Relaxed crystal structures

BiAsSe (Pnma), relaxed in r2SCAN+rVV10:
{"group": "Pnma", "cell": {"a": 8.031, "b": 3.889, "c": 10.152}, "sites": [["Bi", "4c", 0.1386, 0.25, 0.2107], ["As", "4c", 0.0986, 0.25, 0.4879], ["Se", "4c", 0.0944, 0.25, 0.8509]]}

TaSeS (Pnma), relaxed in r2SCAN+rVV10:
{"group": "Pnma", "cell": {"a": 12.746, "b": 3.392, "c": 5.852}, "sites": [["Ta", "4c", 0.2496, 0.25, 0.2622], ["S", "4c", 0.3686, 0.25, 0.5933], ["Se", "4c", 0.1158, 0.25, 0.5958]]}

RhO2 (Pnma), relaxed in r2SCAN+rVV10:
{"group": "Pnma", "cell": {"a": 9.764, "b": 3.07, "c": 4.37}, "sites": [["Rh", "4c", 0.1352, 0.25, 0.0029], ["O", "4c", 0.7901, 0.25, 0.2219], ["O", "4c", 0.957, 0.25, 0.7854]]}

RuO2 (Pnma), relaxed in r2SCAN+rVV10:
{"group": "Pnma", "cell": {"a": 9.308, "b": 3.092, "c": 4.765}, "sites": [["Ru", "4c", 0.1399, 0.25, 0.0715], ["O", "4c", 0.7676, 0.25, 0.1171], ["O", "4c", 0.9786, 0.25, 0.7963]]}

TiSeS (Pnma), relaxed in r2SCAN+rVV10:
{"group": "Pnma", "cell": {"a": 6.011, "b": 3.478, "c": 12.18}, "sites": [["Ti", "4c", 0.2564, 0.25, -0.0002], ["S", "4c", 0.5866, 0.25, 0.1125], ["Se", "4c", 0.9192, 0.25, 0.8721]]}

TiSeS (P21/m), relaxed in r2SCAN+rVV10:
{"group": "P2_1/m", "cell": {"a": 6.019, "b": 3.474, "c": 12.224, "beta": 97.75}, "sites": [["Ti", "2e", 0.2565, 0.25, -0.0007], ["S", "2e", 0.6171, 0.25, 0.1137], ["Se", "2e", 0.884, 0.25, 0.872], ["Ti", "2e", 0.7569, 0.25, 0.5009], ["S", "2e", 0.0544, 0.25, 0.3863], ["Se", "2e", 0.4535, 0.25, 0.6282]]}

ScSeS (Pnma), relaxed in r2SCAN+rVV10:
{"group": "Pnma", "cell": {"a": 7.136, "b": 3.628, "c": 11.242}, "sites": [["Sc", "4c", 0.2946, 0.25, -0.0121], ["S", "4c", 0.5612, 0.25, 0.132], ["Se", "4c", 0.9357, 0.25, 0.8986]]}

AuO2 (Pnma), relaxed in r2SCAN+rVV10:
{"group": "Pnma", "cell": {"a": 9.967, "b": 3.398, "c": 4.287}, "sites": [["Au", "4c", 0.1304, 0.25, 1.085], ["O", "4c", 0.7692, 0.25, 0.0789], ["O", "4c", 0.9781, 0.25, 0.7619]]}

TiSeS (P-3m1), relaxed in r2SCAN+rVV10:
{"group": "P-3m1", "cell": {"a": 3.475, "c": 11.892}, "sites": [["Ti", "2c", 0, 0, 0.2356], ["Se", "2d", "1/3", "2/3", 0.3693], ["S", "2d", "1/3", "2/3", 0.8766]]}
